Relaxed structures: P31c Si3N4(10-10) on Fm-3m AgCl(110)

1 cell of Si3N4(10-10) on 2 of AgCl(110), with [0001] along [001]; the film is strained by +0.5% and −2.0% in the plane and +0.5% along its normal. The learned potential PET-MAD placed the film on the substrate, for up to three pairs of terminations. DFT then relaxed up to 6 Å on each side of the interface, with the rest of the substrate held and the rest of the film rigid, and the same atoms of each slab alone.

The interface (24 Ag, 24 Cl, 48 N and 36 Si atoms), relaxed in r2SCAN+rVV10:
132
Lattice="0 5.5021 0 -7.7811 0 0 0 0 56" pbc="T T F"
Cl -5.828 0.021 6.686
Cl -1.937 0.021 6.686
Ag -5.84 2.767 7.008
Ag -1.95 2.767 7.008
Ag -7.771 0.017 8.576
Ag -3.881 0.017 8.576
Cl -3.894 2.77 8.807
Cl -0.003 2.77 8.807
Cl -5.828 0.006 10.66
Cl -1.937 0.006 10.66
Ag -5.841 2.75 10.75
Ag -1.95 2.75 10.75
Ag -3.891 0 12.65
Ag 0 0 12.65
Cl -3.891 2.751 12.65
Cl 0 2.751 12.65
Cl -5.836 0 14.595
Cl -1.945 0 14.595
Ag -5.836 2.751 14.595
Ag -1.945 2.751 14.595
Ag -3.891 0 16.54
Ag 0 0 16.54
Cl -3.891 2.751 16.54
Cl 0 2.751 16.54
Cl -5.836 0 18.485
Cl -1.945 0 18.485
Ag -5.836 2.751 18.485
Ag -1.945 2.751 18.485
Ag -3.891 0 20.431
Ag 0 0 20.431
Cl -3.891 2.751 20.431
Cl 0 2.751 20.431
Cl -5.836 0 22.376
Cl -1.945 0 22.376
Ag -5.836 2.751 22.376
Ag -1.945 2.751 22.376
Cl -3.871 2.822 24.145
Ag -0.032 5.24 24.348
Cl -0.044 2.505 24.414
Ag -3.833 0.098 24.503
Ag -5.685 2.164 26.019
Ag -2.122 2.491 26.165
Cl -5.829 5.016 26.253
Cl -1.884 5.215 26.444
Cl -3.952 2.262 28.021
Cl -7.738 2.456 28.051
Ag -4.668 4.743 28.486
Ag -2.196 0.401 28.901
Si -7.675 2.867 30.063
N -7.331 4.5 30.472
N -4.575 5.16 30.614
N -6.777 1.687 30.843
N -1.473 3.016 30.809
Si -6.117 0.079 30.966
N -2.046 0.305 31.165
Si -0.984 4.544 31.455
Si -3.671 0.064 31.969
Si -1.892 1.833 31.954
N -3.466 1.705 32.636
Si -6.798 1.822 32.585
N -6.022 0.308 32.774
N -0.633 1.819 33.146
N -0.596 4.526 33.137
N -5.915 3.133 33.152
N -3.365 4.389 33.249
Si -4.254 2.912 33.581
Si -6.738 4.549 33.67
Si -1.926 4.547 34.211
Si -0.925 1.81 34.824
N -1.84 0.414 35.24
N -1.846 3.178 35.248
N -4.473 2.638 35.299
N -6.644 4.477 35.394
N -7.218 1.701 35.713
Si -6.053 2.942 35.986
Si -3.134 2.942 36.357
Si -7.024 0.19 36.549
Si -2.163 0.192 36.921
N -3.329 4.454 37.193
N -2.787 1.704 37.503
N -0.594 5.363 37.575
N -5.744 0.422 37.699
N -5.704 3.174 37.672
Si -4.791 4.568 38.116
Si -5.818 1.818 38.707
Si -2.864 1.825 39.23
Si -0.388 0.191 39.26
N -7.349 1.702 39.511
N -2.023 0.426 39.794
N -4.49 1.823 39.823
N -4.492 4.574 39.823
N -2.023 3.177 39.851
N -7.348 4.455 40.134
Si -0.387 2.944 40.383
Si -2.865 4.577 40.414
Si -5.818 4.571 40.939
Si -4.79 1.819 41.529
N -5.744 3.175 41.948
N -5.704 0.425 41.973
N -0.595 2.613 42.067
N -2.789 4.453 42.14
N -3.327 1.701 42.451
Si -2.162 2.942 42.724
Si -7.025 2.942 43.095
Si -3.133 0.19 43.287
Si -6.053 0.192 43.659
N -7.22 4.454 43.931
N -6.678 1.704 44.241
N -4.484 5.363 44.313
N -1.843 0.426 44.383
N -1.838 3.164 44.401
Si -0.928 4.562 44.811
Si -1.936 1.791 45.421
Si -4.259 0.154 46.042
Si -6.765 1.776 45.957
N -3.379 1.637 46.355
N -5.931 0.361 46.477
N -0.611 1.766 46.502
N -0.64 4.577 46.492
N -6.056 3.036 46.836
Si -6.8 4.527 47
N -3.494 4.451 46.99
Si -3.63 2.783 47.697
Si -1.928 4.574 47.66
Si -1.015 1.854 48.179
N -2.046 3.088 48.449
Si -6.018 2.766 48.648
N -1.467 0.273 48.804
N -6.728 4.391 48.809
N -4.529 2.3 48.995
N -7.324 1.772 49.152
Si -7.643 0.14 49.319

The strained slab of P31c Si3N4(10-10) alone (48 N and 36 Si atoms), relaxed in r2SCAN+rVV10:
84
Lattice="0 5.5021 0 -7.7811 0 0 0 0 32" pbc="T T F"
Si -7.619 2.905 6.502
N -7.303 4.531 6.657
N -4.512 5.073 6.794
N -6.709 1.651 6.989
N -1.445 3.037 7.015
Si -6.003 0.033 7.16
N -2.029 0.349 7.357
Si -0.997 4.618 7.632
Si -3.617 0.043 8.102
Si -1.913 1.833 8.152
N -3.481 1.706 8.816
Si -6.794 1.79 8.805
N -6.047 0.292 8.962
N -0.632 1.83 9.328
N -5.922 3.121 9.327
N -0.598 4.522 9.312
N -3.358 4.389 9.43
Si -4.25 2.917 9.754
Si -6.75 4.533 9.855
Si -1.929 4.545 10.389
Si -0.925 1.811 11.008
N -1.834 0.412 11.419
N -1.839 3.179 11.433
N -4.472 2.641 11.476
N -6.648 4.469 11.575
N -7.214 1.698 11.892
Si -6.049 2.939 12.165
Si -3.131 2.939 12.536
Si -7.02 0.187 12.728
Si -2.159 0.188 13.1
N -3.326 4.45 13.372
N -2.784 1.7 13.682
N -0.59 5.359 13.754
N -5.741 0.418 13.877
N -5.7 3.17 13.851
Si -4.787 4.564 14.295
Si -5.814 1.814 14.886
Si -0.384 0.187 15.439
Si -2.861 1.822 15.409
N -7.345 1.698 15.69
N -2.02 0.422 15.973
N -4.487 1.819 16.002
N -2.02 3.173 16.03
N -4.488 4.57 16.002
N -7.344 4.451 16.312
Si -0.383 2.94 16.562
Si -2.862 4.574 16.593
Si -5.814 4.567 17.118
Si -4.787 1.815 17.707
N -5.74 3.171 18.127
N -5.701 0.421 18.152
N -0.591 2.609 18.246
N -2.785 4.449 18.319
N -3.324 1.698 18.63
Si -2.159 2.939 18.903
Si -7.021 2.939 19.274
Si -3.13 0.187 19.466
Si -6.05 0.188 19.837
N -7.216 4.45 20.11
N -6.674 1.7 20.42
N -4.481 5.359 20.491
N -1.84 0.422 20.562
N -1.834 3.16 20.58
Si -0.924 4.558 20.99
Si -1.933 1.787 21.6
Si -6.761 1.772 22.136
Si -4.255 0.15 22.221
N -3.376 1.633 22.534
N -5.928 0.358 22.656
N -0.607 1.762 22.681
N -0.637 4.573 22.671
N -6.052 3.032 23.015
N -3.49 4.447 23.169
Si -6.796 4.523 23.179
Si -1.924 4.57 23.839
Si -3.627 2.779 23.875
Si -1.012 1.85 24.357
N -2.042 3.084 24.627
Si -6.014 2.762 24.827
N -1.464 0.27 24.982
N -6.725 4.387 24.988
N -4.525 2.296 25.174
N -7.32 1.768 25.331
Si -7.64 0.136 25.497

The interface (24 Ag, 24 Cl, 48 N and 36 Si atoms), relaxed in r2SCAN+rVV10:
132
Lattice="0 5.5021 0 -7.7811 0 0 0 0 57.6" pbc="T T F"
Cl -5.828 0.021 6.816
Cl -1.937 0.021 6.816
Ag -5.84 2.767 7.139
Ag -1.95 2.767 7.139
Ag -7.771 0.017 8.707
Ag -3.881 0.017 8.707
Cl -3.894 2.77 8.938
Cl -0.003 2.77 8.938
Cl -5.828 0.006 10.791
Cl -1.937 0.006 10.791
Ag -5.841 2.75 10.881
Ag -1.95 2.75 10.881
Ag -3.891 0 12.78
Ag 0 0 12.78
Cl -3.891 2.751 12.78
Cl 0 2.751 12.78
Cl -5.836 0 14.726
Cl -1.945 0 14.726
Ag -5.836 2.751 14.726
Ag -1.945 2.751 14.726
Ag -3.891 0 16.671
Ag 0 0 16.671
Cl -3.891 2.751 16.671
Cl 0 2.751 16.671
Cl -5.836 0 18.616
Cl -1.945 0 18.616
Ag -5.836 2.751 18.616
Ag -1.945 2.751 18.616
Ag -3.891 0 20.561
Ag 0 0 20.561
Cl -3.891 2.751 20.561
Cl 0 2.751 20.561
Cl -5.836 0 22.507
Cl -1.945 0 22.507
Ag -5.836 2.751 22.507
Ag -1.945 2.751 22.507
Ag -3.993 0.02 24.409
Cl -7.747 2.723 24.419
Ag -7.705 5.465 24.443
Cl -3.898 2.769 24.566
Ag -1.903 2.68 26.235
Cl -2.025 5.49 26.29
Cl -5.854 0.051 26.465
Ag -5.627 3.607 27.964
Ag -0.001 0.01 28.313
Ag -2.744 4.446 28.34
Cl -0.361 2.573 28.401
Cl -4.112 1.098 29.608
N -5.543 3.535 30.209
N -2.783 3.804 30.377
Si -4.086 2.836 30.76
N -0.182 5.24 30.775
Si -6.529 4.396 31.137
Si -1.57 4.156 31.427
Si -0.584 1.072 32.074
N -1.377 2.614 32.359
N -4.17 2.318 32.465
N -1.728 5.413 32.619
N -6.401 3.976 32.778
N -6.848 1.159 32.953
Si -5.715 2.454 33.241
Si -2.768 2.443 33.517
Si -6.712 5.207 33.915
Si -1.918 5.202 34.277
N -2.996 3.897 34.506
N -2.529 1.239 34.784
N -5.382 2.65 34.935
N -0.313 4.924 34.886
N -5.425 5.411 35.03
Si -4.464 4.036 35.404
Si -5.5 1.328 36.006
Si -2.555 1.363 36.526
Si -0.078 5.231 36.555
N -7.039 1.24 36.806
N -4.181 1.36 37.118
N -1.714 2.714 37.147
N -4.183 4.112 37.118
N -1.714 5.466 37.09
N -7.039 3.992 37.429
Si -0.077 2.481 37.678
Si -2.556 4.115 37.709
Si -5.509 4.108 38.234
Si -4.481 1.357 38.824
N -5.435 2.712 39.243
N -5.395 5.465 39.268
N -0.285 2.151 39.363
N -2.48 3.99 39.436
N -3.018 1.239 39.746
Si -1.853 2.48 40.019
Si -6.715 2.48 40.39
Si -2.824 5.23 40.582
Si -5.744 5.231 40.954
N -6.911 3.992 41.226
N -6.369 1.242 41.536
N -4.175 4.9 41.608
N -1.504 2.711 41.705
N -1.544 5.462 41.732
Si -0.591 4.106 42.149
Si -1.618 1.356 42.741
Si -6.446 1.363 43.264
Si -3.969 5.231 43.293
N -3.149 1.24 43.544
N -5.604 5.466 43.827
N -0.29 1.36 43.856
N -5.604 2.714 43.885
N -0.292 4.112 43.856
N -3.148 3.992 44.167
Si -3.968 2.481 44.416
Si -6.447 4.115 44.447
Si -1.618 4.108 44.972
Si -0.57 1.305 45.569
N -1.532 2.68 45.937
N -1.497 5.427 46.035
N -4.204 2.163 46.082
N -6.415 4.006 46.185
N -6.888 1.156 46.473
Si -5.809 2.465 46.688
Si -2.82 2.475 47.046
Si -6.64 5.204 47.466
Si -1.85 5.222 47.722
N -2.987 3.938 47.97
N -2.495 1.257 48.188
N -5.651 2.702 48.337
N -0.292 5.073 48.508
N -5.268 5.391 48.649
Si -4.474 3.827 48.883
Si -5.503 1.467 49.554
Si -2.723 1.559 49.855
Si -0.283 0.412 50.057
N -4.088 2.492 50.159
N -6.774 1.239 50.568
N -1.79 0.592 50.748

The strained slab of P31c Si3N4(10-10) alone (48 N and 36 Si atoms), relaxed in r2SCAN+rVV10:
84
Lattice="0 5.5021 0 -7.7811 0 0 0 0 33.6" pbc="T T F"
N -5.649 3.337 6.532
N -2.85 3.943 6.696
N -0.187 5.212 7.133
Si -4.151 3.153 7.228
Si -6.598 4.286 7.426
Si -1.597 4.189 7.734
Si -0.571 1.044 8.39
N -1.366 2.608 8.631
N -4.167 2.3 8.766
N -1.757 5.431 8.944
N -6.377 3.97 9.092
N -6.856 1.153 9.297
Si -5.724 2.438 9.565
Si -2.737 2.422 9.817
Si -6.702 5.194 10.232
Si -1.909 5.189 10.594
N -2.987 3.878 10.806
N -2.516 1.23 11.098
N -0.304 4.901 11.2
N -5.368 2.633 11.25
N -5.412 5.394 11.345
Si -4.45 4.018 11.717
Si -5.487 1.311 12.321
Si -2.542 1.349 12.838
Si -0.066 5.217 12.868
N -7.026 1.226 13.119
N -4.168 1.346 13.431
N -4.17 4.098 13.431
N -1.701 5.452 13.402
N -1.701 2.7 13.46
N -7.026 3.978 13.742
Si -0.065 2.467 13.991
Si -2.543 4.101 14.022
Si -5.496 4.095 14.547
Si -4.468 1.343 15.137
N -5.422 2.699 15.556
N -5.382 5.451 15.581
N -0.273 2.137 15.676
N -2.467 3.977 15.748
N -3.005 1.225 16.059
Si -1.84 2.466 16.332
Si -6.703 2.466 16.703
Si -2.811 5.216 16.895
Si -5.731 5.218 17.267
N -6.898 3.978 17.539
N -6.356 1.228 17.849
N -4.162 4.886 17.921
N -1.491 2.697 18.018
N -1.532 5.448 18.045
Si -0.578 4.092 18.462
Si -1.605 1.342 19.053
Si -6.433 1.349 19.576
Si -3.956 5.217 19.606
N -3.136 1.226 19.857
N -5.592 5.452 20.14
N -0.278 1.346 20.169
N -5.592 2.7 20.197
N -0.279 4.098 20.169
N -3.135 3.978 20.48
Si -3.955 2.467 20.729
Si -6.434 4.101 20.76
Si -1.605 4.095 21.285
Si -0.557 1.291 21.881
N -1.519 2.666 22.25
N -1.484 5.413 22.348
N -4.191 2.149 22.395
N -6.402 3.993 22.498
N -6.875 1.142 22.785
Si -5.797 2.451 23.001
Si -2.808 2.461 23.359
Si -6.627 5.19 23.779
Si -1.838 5.208 24.034
N -2.974 3.924 24.283
N -2.482 1.243 24.501
N -5.638 2.688 24.649
N -0.279 5.059 24.821
N -5.255 5.378 24.962
Si -4.462 3.813 25.196
Si -5.49 1.453 25.867
Si -2.71 1.545 26.168
Si -0.27 0.398 26.37
N -4.075 2.478 26.472
N -6.761 1.225 26.881
N -1.777 0.578 27.061
